Relaxed crystal structures

Y2MnPd3Si4 (P-4m2), relaxed in r2SCAN:
{"group": "P-4m2", "cell": {"a": 4.063, "c": 10.276}, "sites": [["Y", "2g", 0, 0.5, 0.2523], ["Mn", "1a", 0, 0, 0], ["Pd", "1b", 0.5, 0.5, 0], ["Pd", "1c", 0.5, 0.5, 0.5], ["Pd", "1d", 0, 0, 0.5], ["Si", "2g", 0, 0.5, 0.632], ["Si", "2g", 0, 0.5, 0.8597]]}

Mn2Pd (I4/mmm), relaxed in PBE:
{"group": "I4/mmm", "cell": {"a": 3.157, "c": 8.569}, "sites": [["Pd", "2a", 0, 0, 0], ["Mn", "4e", 0, 0, 0.3243]]}

Mn4Pd (I4/mmm), relaxed in r2SCAN:
{"group": "I4/mmm", "cell": {"a": 3.199, "c": 14.479}, "sites": [["Pd", "2a", 0, 0, 0], ["Mn", "4e", 0, 0, 0.4017], ["Mn", "4e", 0, 0, 0.1989]]}

BaMnPdAs2 (P4/nmm), relaxed in r2SCAN:
{"group": "P4/nmm", "origin": 2, "cell": {"a": 4.275, "c": 12.648}, "sites": [["Mn", "2a", 0.75, 0.25, 0], ["Pd", "2b", 0.75, 0.25, 0.5], ["Ba", "2c", 0.25, 0.25, 0.7394], ["As", "2c", 0.25, 0.25, 0.1121], ["As", "2c", 0.25, 0.25, 0.3976]]}

BaMnPdAs2 (P4/nmm), relaxed in r2SCAN:
{"group": "P4/nmm", "origin": 2, "cell": {"a": 4.544, "c": 10.687}, "sites": [["Mn", "2a", 0.75, 0.25, 0], ["As", "2b", 0.75, 0.25, 0.5], ["Ba", "2c", 0.25, 0.25, 0.73], ["As", "2c", 0.25, 0.25, 0.128], ["Pd", "2c", 0.25, 0.25, 0.3928]]}

Mn6PdAu2 (I4/mmm), relaxed in r2SCAN:
{"group": "I4/mmm", "cell": {"a": 3.286, "c": 25.577}, "sites": [["Pd", "2a", 0, 0, 0], ["Au", "4e", 0, 0, 0.3338], ["Mn", "4e", 0, 0, 0.4455], ["Mn", "4e", 0, 0, 0.1088], ["Mn", "4e", 0, 0, 0.2229]]}

Ba3Mn4Pd2As6 (I4/mmm), relaxed in r2SCAN:
{"group": "I4/mmm", "cell": {"a": 4.232, "c": 38.884}, "sites": [["Ba", "2a", 0, 0, 0], ["Ba", "4e", 0, 0, 0.3289], ["Mn", "8g", 0, 0.5, 0.0855], ["Pd", "4d", 0, 0.5, 0.25], ["As", "4e", 0, 0, 0.4516], ["As", "4e", 0, 0, 0.1225], ["As", "4e", 0, 0, 0.2159]]}

BaMnPdAs2 (P4/mmm), relaxed in r2SCAN:
{"group": "P4/mmm", "cell": {"a": 4.27, "c": 25.313}, "sites": [["Ba", "1a", 0, 0, 0], ["Ba", "1b", 0, 0, 0.5], ["Ba", "2h", 0.5, 0.5, 0.2611], ["Mn", "4i", 0, 0.5, 0.1304], ["Pd", "4i", 0, 0.5, 0.3808], ["As", "2h", 0.5, 0.5, 0.074], ["As", "2g", 0, 0, 0.1867], ["As", "2g", 0, 0, 0.3299], ["As", "2h", 0.5, 0.5, 0.433]]}

SrMnPdAs2 (P4/mmm), relaxed in r2SCAN:
{"group": "P4/mmm", "cell": {"a": 4.229, "c": 23.811}, "sites": [["Sr", "1a", 0, 0, 0], ["Sr", "1b", 0, 0, 0.5], ["Sr", "2h", 0.5, 0.5, 0.2673], ["Mn", "4i", 0, 0.5, 0.1335], ["Pd", "4i", 0, 0.5, 0.3856], ["As", "2h", 0.5, 0.5, 0.073], ["As", "2g", 0, 0, 0.1937], ["As", "2g", 0, 0, 0.3298], ["As", "2h", 0.5, 0.5, 0.4448]]}

BaMnPdAs2 (P4/mmm), relaxed in PBE:
{"group": "P4/mmm", "cell": {"a": 4.264, "c": 24.98}, "sites": [["Ba", "1a", 0, 0, 0], ["Ba", "1b", 0, 0, 0.5], ["Ba", "2h", 0.5, 0.5, 0.2577], ["Mn", "4i", 0, 0.5, 0.1285], ["Pd", "4i", 0, 0.5, 0.3791], ["As", "2h", 0.5, 0.5, 0.0739], ["As", "2g", 0, 0, 0.1829], ["As", "2g", 0, 0, 0.3258], ["As", "2h", 0.5, 0.5, 0.4338]]}
